Relaxed point defects in UV2O8 (Pnma)

Each is one defect in a periodic cell, named by the atoms that it adds and removes. Nearby atoms may have rearranged, and its site needn't be the most stable one. Unless it was free, the lattice is the bulk crystal's, which may come from another functional.

Mo in place of one V atom (MoO64U8V15, charge +1), loosely relaxed in r2SCAN:
88
Lattice="11.5182 0 0 0 -11.9481 0 5.7591 0 -10.7176" pbc="T T T"
O 15.519 -2.992 -10.658
O 9.763 -3.004 -10.639
O 6.701 -4.394 -10.487
O 12.337 -4.403 -10.418
O 6.536 -1.628 -10.421
O 12.32 -1.589 -10.421
U 6.134 -9.038 -9.64
U 11.904 -8.97 -9.62
O 6.689 -11.182 -9.073
O 12.463 -11.162 -9.056
O 12.501 -6.768 -9.054
O 6.85 -6.773 -9.044
Mo 6.851 -5.066 -8.912
V 12.547 -5.114 -8.929
V 6.721 -0.894 -8.928
V 12.491 -0.87 -8.921
O 4.785 -8.976 -8.397
O 10.535 -8.957 -8.388
O 14.09 -4.594 -8.196
O 8.248 -1.414 -8.199
O 14.02 -1.386 -8.174
O 8.402 -4.527 -8.143
O 5.446 -4.562 -7.895
O 5.383 -1.41 -7.903
O 11.132 -1.387 -7.907
O 11.254 -4.583 -7.832
O 7.66 -8.95 -7.703
O 13.419 -8.963 -7.679
V 3.854 -0.875 -7.158
V 9.599 -0.881 -7.175
V 3.87 -5.114 -7.14
V 9.757 -5.107 -7.071
O 3.839 -11.167 -7.02
O 9.554 -11.171 -7.046
O 3.878 -6.764 -7.037
O 9.659 -6.757 -6.987
U 9.021 -8.987 -6.462
U 14.78 -8.979 -6.446
O 3.684 -1.598 -5.659
O 9.419 -1.601 -5.677
O 3.69 -4.431 -5.64
O 9.545 -4.412 -5.58
O 6.897 -3.031 -5.48
O 12.65 -2.985 -5.445
O 4.613 -8.975 -5.288
O 10.364 -9.014 -5.296
O 7.772 -10.371 -5.094
O 13.571 -10.364 -5.061
O 13.594 -7.535 -5.067
O 7.856 -7.557 -5.044
U 2.46 -2.975 -4.26
U 8.203 -2.985 -4.266
O 7.676 -5.177 -3.706
O 13.424 -5.171 -3.693
O 7.636 -0.798 -3.731
O 13.418 -0.784 -3.7
V 7.609 -11.086 -3.592
V 13.39 -11.076 -3.559
V 13.414 -6.83 -3.561
V 7.671 -6.836 -3.546
O 3.811 -2.985 -3.014
O 9.552 -2.972 -3.014
O 6.092 -10.571 -2.834
O 11.851 -10.556 -2.825
O 6.141 -7.349 -2.811
O 11.886 -7.341 -2.803
O 8.968 -10.559 -2.582
O 3.216 -10.565 -2.533
O 3.248 -7.339 -2.542
O 9.022 -7.321 -2.502
O 6.692 -2.982 -2.351
O 12.421 -2.943 -2.384
V 4.751 -11.083 -1.797
V 10.488 -11.06 -1.829
V 4.781 -6.835 -1.797
V 10.556 -6.821 -1.766
O 4.799 -5.176 -1.656
O 4.775 -0.793 -1.654
O 10.516 -0.772 -1.679
O 10.593 -5.159 -1.624
U 11.057 -2.937 -1.158
U 5.341 -2.983 -1.101
O 4.933 -10.362 -0.301
O 10.645 -10.347 -0.319
O 4.945 -7.543 -0.293
O 10.762 -7.509 -0.252
O 1.723 -9.028 -0.085
O 7.496 -8.97 -0.061

Mo in place of one V atom (MoO64U8V15, charge -1, atomic moments summing to 1.9 μB), loosely relaxed in r2SCAN:
88
Lattice="11.5182 0 0 0 -11.9481 0 5.7591 0 -10.7176" pbc="T T T"
O 9.758 -2.996 -10.624
O 15.568 -2.992 -10.599
O 6.776 -4.279 -10.44
O 12.322 -4.342 -10.41
O 6.558 -1.544 -10.424
O 12.339 -1.549 -10.443
U 6.157 -9.034 -9.622
U 11.902 -8.959 -9.619
O 6.813 -6.766 -9.139
O 12.468 -6.772 -9.113
O 6.738 -11.169 -8.988
O 12.471 -11.157 -9.04
Mo 6.857 -5.062 -8.896
V 12.525 -5.115 -8.933
V 6.733 -0.883 -8.903
V 12.495 -0.868 -8.929
O 4.801 -8.961 -8.374
O 10.544 -8.963 -8.371
O 14.066 -4.635 -8.187
O 8.246 -1.459 -8.173
O 14.016 -1.391 -8.165
O 8.388 -4.62 -8.034
O 5.428 -4.567 -7.91
O 5.377 -1.407 -7.899
O 11.133 -1.399 -7.928
O 11.24 -4.607 -7.826
O 7.685 -8.897 -7.69
O 13.429 -8.94 -7.703
V 3.851 -0.867 -7.153
V 9.604 -0.906 -7.17
O 9.544 -11.197 -7.061
V 3.866 -5.11 -7.123
O 3.836 -11.157 -7.039
O 3.896 -6.766 -6.978
V 9.779 -5.141 -6.985
O 9.732 -6.801 -6.867
U 14.79 -8.954 -6.456
U 9.043 -8.99 -6.444
O 9.462 -1.595 -5.657
O 3.693 -4.36 -5.64
O 3.694 -1.55 -5.638
O 9.591 -4.388 -5.504
O 6.94 -3.011 -5.499
O 12.647 -2.963 -5.46
O 10.374 -9.103 -5.258
O 4.604 -8.979 -5.265
O 7.77 -10.4 -5.086
O 13.552 -10.35 -5.065
O 13.561 -7.533 -5.093
O 7.842 -7.6 -5.022
U 2.455 -2.979 -4.261
U 8.225 -3.007 -4.25
O 7.596 -5.191 -3.756
O 13.4 -5.173 -3.716
O 7.655 -0.799 -3.701
O 13.403 -0.76 -3.705
V 7.623 -11.089 -3.572
V 13.385 -11.056 -3.559
V 13.386 -6.832 -3.585
V 7.632 -6.842 -3.547
O 3.809 -2.996 -3.005
O 9.546 -3.014 -2.96
O 6.101 -10.582 -2.812
O 11.862 -10.538 -2.792
O 6.111 -7.379 -2.799
O 11.857 -7.356 -2.839
O 8.977 -10.555 -2.56
O 3.222 -7.339 -2.564
O 3.225 -10.553 -2.542
O 8.993 -7.259 -2.495
O 6.684 -2.995 -2.356
O 12.441 -2.944 -2.388
V 4.745 -11.086 -1.79
V 10.499 -11.069 -1.801
V 4.75 -6.856 -1.796
V 10.552 -6.836 -1.766
O 4.748 -0.794 -1.656
O 10.522 -0.778 -1.697
O 4.788 -5.2 -1.633
O 10.657 -5.185 -1.551
U 5.337 -2.999 -1.096
U 11.093 -2.949 -1.128
O 4.915 -10.389 -0.282
O 10.649 -10.412 -0.269
O 4.885 -7.587 -0.297
O 10.739 -7.6 -0.288
O 1.74 -9.07 -0.087
O 7.475 -8.976 -0.092

Mo in place of one V atom (MoO64U8V15, atomic moments summing to 0.9 μB), loosely relaxed in r2SCAN:
88
Lattice="11.5182 0 0 0 -11.9481 0 5.7591 0 -10.7176" pbc="T T T"
O 9.761 -3.004 -10.634
O 15.533 -2.997 -10.642
O 6.698 -4.382 -10.484
O 12.323 -4.38 -10.421
O 6.556 -1.613 -10.424
O 12.332 -1.577 -10.429
U 6.142 -9.025 -9.639
U 11.909 -8.964 -9.621
O 6.699 -11.179 -9.068
O 12.47 -11.16 -9.057
O 6.842 -6.77 -9.058
O 12.5 -6.773 -9.074
Mo 6.851 -5.06 -8.905
V 12.547 -5.116 -8.937
V 6.729 -0.889 -8.928
V 12.498 -0.87 -8.926
O 4.791 -8.966 -8.389
O 10.543 -8.957 -8.385
O 14.087 -4.607 -8.201
O 8.256 -1.413 -8.196
O 14.024 -1.385 -8.171
O 8.407 -4.53 -8.134
O 5.445 -4.568 -7.889
O 5.387 -1.41 -7.905
O 11.139 -1.391 -7.915
O 11.262 -4.597 -7.824
O 13.423 -8.959 -7.69
O 7.67 -8.942 -7.703
V 3.861 -0.873 -7.156
V 9.608 -0.881 -7.176
V 3.867 -5.112 -7.131
V 9.76 -5.109 -7.064
O 3.848 -11.165 -7.023
O 9.565 -11.172 -7.048
O 3.874 -6.768 -7.021
O 9.657 -6.764 -6.979
U 9.03 -8.982 -6.459
U 14.788 -8.968 -6.453
O 3.693 -1.584 -5.652
O 9.433 -1.594 -5.676
O 3.688 -4.406 -5.633
O 9.539 -4.407 -5.57
O 6.903 -3.04 -5.49
O 12.65 -2.985 -5.451
O 4.616 -8.968 -5.283
O 10.371 -9.019 -5.288
O 7.766 -10.378 -5.101
O 13.569 -10.36 -5.065
O 13.584 -7.533 -5.073
O 7.853 -7.568 -5.035
U 2.458 -2.979 -4.258
U 8.208 -2.993 -4.268
O 7.664 -5.188 -3.701
O 13.415 -5.177 -3.689
O 7.626 -0.798 -3.739
O 13.411 -0.777 -3.711
V 7.603 -11.088 -3.598
V 13.385 -11.072 -3.564
V 13.403 -6.836 -3.563
V 7.663 -6.844 -3.539
O 3.812 -2.987 -3.01
O 9.552 -2.972 -3.008
O 6.084 -10.575 -2.837
O 11.847 -10.554 -2.827
O 6.129 -7.363 -2.806
O 11.879 -7.36 -2.81
O 8.959 -10.564 -2.586
O 3.211 -10.565 -2.531
O 3.24 -7.347 -2.547
O 9.012 -7.327 -2.494
O 6.69 -2.987 -2.352
O 12.432 -2.94 -2.393
V 4.745 -11.083 -1.795
V 10.484 -11.056 -1.825
V 4.77 -6.843 -1.798
V 10.552 -6.828 -1.769
O 4.795 -5.185 -1.659
O 10.515 -0.764 -1.667
O 10.597 -5.167 -1.642
O 4.764 -0.791 -1.647
U 11.068 -2.945 -1.155
U 5.341 -2.988 -1.099
O 4.928 -10.363 -0.299
O 10.635 -10.341 -0.319
O 4.929 -7.55 -0.291
O 10.756 -7.506 -0.251
O 1.727 -9.017 -0.094
O 7.495 -8.97 -0.073
